Relaxed surfaces of EuGaGeH (P3m1)

Miller indices refer to the conventional cell with roughly a = 4.2 Å, c = 4.7 Å. A slab's termination, or an adsorbate's site, needn't be the most stable one. Unless it was free, the lattice is the bulk crystal's, which may come from another functional.

A (0001) slab (3 Eu, 3 Ga, 3 Ge and 3 H atoms, net moment 21 μB), relaxed in r2SCAN with the first 4 atoms held:
12
Lattice="4.1786 0 0 -2.0893 3.6188 0 0 0 27.9879" pbc="T T F"
Ga 0 2.413 12.489
Ge 2.089 1.206 13.04
Eu 0 0 15.131
H 0 2.413 15.499
Ga 0 2.413 7.882
Ge 2.089 1.206 8.222
Eu 0 0 10.398
H 0 2.413 10.741
Ga 0 2.413 17.237
Ge 2.089 1.206 17.805
Eu 0 0 19.832
H 0 2.413 20.643

A (01-11) slab (4 Eu, 4 Ga, 4 Ge and 4 H atoms, net moment 26.6 μB), relaxed in r2SCAN with the first 8 atoms held:
16
Lattice="4.1786 0 0 -2.0893 5.9787 0 0 0 25.1606" pbc="T T F"
Ga 0 4.612 10.611
Eu 2.089 2.197 10.932
Ge 2.089 5.781 11.237
H 0 3.219 11.669
Ga 0 0.824 13.491
Eu 0 4.387 13.812
Ge 2.089 1.992 14.118
H 2.089 5.41 14.55
Ga 2.089 2.335 7.603
Eu 0 0.028 8.137
Ge 0 3.551 8.29
H 2.089 1.005 8.879
Ga 2.089 3.129 16.489
Eu 0 0.673 16.631
Ge 0 4.361 16.968
H 2.089 1.68 17.366

A (10-11) slab (4 Eu, 4 Ga, 4 Ge and 4 H atoms, net moment 28 μB), relaxed in r2SCAN with the first 8 atoms held:
16
Lattice="4.1786 0 0 2.0893 5.9787 0 0 0 25.9235" pbc="T T F"
Ga 2.089 4.75 10.611
Eu 2.089 1.604 11.25
Ge 4.179 4.458 11.904
H 4.179 1.167 12.432
Ga 4.179 2.559 13.491
Eu 2.089 5.392 14.13
Ge 2.089 2.268 14.785
H 4.179 4.955 15.313
Ga 2.089 1.613 7.865
Eu 4.179 3.923 8.426
Ge 4.179 0.543 8.825
H 2.089 3.305 9.516
Ga 2.089 0.336 16.394
Eu 4.179 3.182 16.924
Ge 4.179 0.124 17.769
H 2.089 4.501 18.064

A (12-32) slab (9 Eu, 9 Ga, 9 Ge and 9 H atoms, net moment 61 μB), relaxed in r2SCAN with the first 15 atoms held:
36
Lattice="6.3332 0 0 0.8192 9.5823 0 0 0 25.8184" pbc="T T F"
H 5.237 5.747 10.973
Ga 4.354 0.683 11.287
Ge 6.965 8.564 11.408
Eu 1.384 1.708 11.947
H 3.858 9.509 12.159
Ga 2.975 4.445 12.473
Ge 4.768 2.744 12.594
Eu 6.339 5.47 13.133
H 1.661 3.689 13.345
Ga 1.597 8.208 13.659
Ge 3.389 6.506 13.78
Eu 4.961 9.232 14.319
H 6.615 7.451 14.531
Ga 5.732 2.387 14.845
Ge 1.192 0.686 14.966
H 2.601 8.595 6.874
Ge 5.332 6.526 7.817
Ga 3.88 8.402 7.845
Eu 7.135 9.435 8.396
Ga 1.618 2.727 8.937
Ge 3.347 0.985 8.997
H 0.214 1.972 9.64
Eu 4.897 3.824 9.572
Ga 6.524 6.553 9.993
Ge 1.944 4.808 10.189
Eu 3.571 7.467 10.864
Eu 2.735 3.406 15.58
H 4.394 1.6 15.687
Ga 4.443 6.082 16.188
Ge 6.188 4.329 16.329
Eu 1.487 7.268 16.643
H 3.011 5.445 16.849
Ga 2.389 0.559 17.333
Ge 4.908 8.261 17.278
Eu 5.617 1.279 17.673
H 1.849 9.297 18.018

A (01-12) slab (6 Eu, 6 Ga, 6 Ge and 6 H atoms, net moment 40.2 μB), relaxed in r2SCAN with the first 8 atoms held:
24
Lattice="4.1786 0 0 0 8.6621 0 0 0 26.4857" pbc="T T F"
Eu 0 6.052 11.706
H 2.089 7.262 12.062
Ga 0 2.584 12.589
Ge 2.089 3.895 12.791
Eu 2.089 0.413 13.695
H 0 1.623 14.05
Ga 2.089 5.608 14.577
Ge 0 6.919 14.779
H 2.089 1.244 7.95
Eu 0 8.631 8.016
Ga 0 4.979 8.459
Ge 2.089 6.392 8.737
Eu 2.089 3.043 9.671
H 0 4.226 10.144
Ga 2.089 8.158 10.574
Ge 0 0.846 10.874
Eu 0 3.432 15.619
H 2.089 4.651 16.046
Ga 0 0.016 16.672
Ge 2.089 1.308 16.714
Eu 2.089 6.48 17.648
H 0 7.634 18.001
Ga 2.089 3.192 18.323
Ge 0 4.435 18.655

A (11-21) slab (6 Eu, 6 Ga, 6 Ge and 6 H atoms, net moment 40.2 μB), relaxed in r2SCAN with the first 8 atoms held:
24
Lattice="6.3332 0 0 2.1977 5.9397 0 0 0 26.0978" pbc="T T F"
Eu 7.158 4.984 11.556
H 2.48 3.196 11.704
Ga 3.794 4.112 12.407
Ge 5.587 2.42 12.629
Eu 2.204 1.534 13.469
H 6.056 5.686 13.617
Ga 5.173 0.662 14.32
Ge 2.83 4.91 14.542
H 4.033 4.344 7.87
Eu 2.304 5.924 8
Ga 5.426 5.238 8.414
Ge 7.057 3.291 8.66
Eu 3.658 2.543 9.57
H 5.295 0.755 9.879
Ga 6.673 1.727 10.531
Ge 4.236 5.839 10.671
Eu 5.744 3.94 15.275
H 1.108 2.236 15.495
Ga 2.372 3.228 16.33
Ge 4.11 1.44 16.443
Eu 0.744 0.63 17.361
Ga 6.037 5.533 18.018
Ge 7.402 3.639 18.41
H 4.745 5.861 18.918

A (12-31) slab (8 Eu, 8 Ga, 8 Ge and 8 H atoms, net moment 56 μB), relaxed in r2SCAN with the first 12 atoms held:
32
Lattice="6.3332 0 0 0.5593 8.644 0 0 0 25.7793" pbc="T T F"
Ga 2.156 5.351 11.19
Eu 1.944 8.55 11.337
Ge 1.192 3.09 11.476
H 0.842 6.399 11.674
Ga 4.913 8.202 12.505
Eu 4.141 2.758 12.652
Ge 3.949 5.942 12.791
H 3.039 0.607 12.988
Ga 0.778 2.41 13.82
Eu 0.565 5.609 13.966
Ge 6.146 0.149 14.106
H 5.796 3.458 14.303
H 2.689 0.618 7.486
H 1.139 6.158 8.192
Ga 3.559 8.229 8.683
Eu 2.782 2.795 8.849
Ge 2.59 5.99 8.784
Ga 5.848 2.578 9.57
Eu 5.534 5.711 10.033
Ge 4.772 0.333 10.131
H 4.509 3.543 10.321
Ga 3.666 5.218 15.137
Eu 3.342 8.472 15.289
Ge 2.517 3.011 15.485
H 2.291 6.304 15.561
Eu 5.476 2.636 16.529
Ga 6.219 8.046 16.588
H 4.435 0.522 16.879
Ge 5.285 5.749 16.922
Eu 2.014 5.617 17.781
Ga 2.007 2.402 17.919
Ge 1.287 0.089 17.967
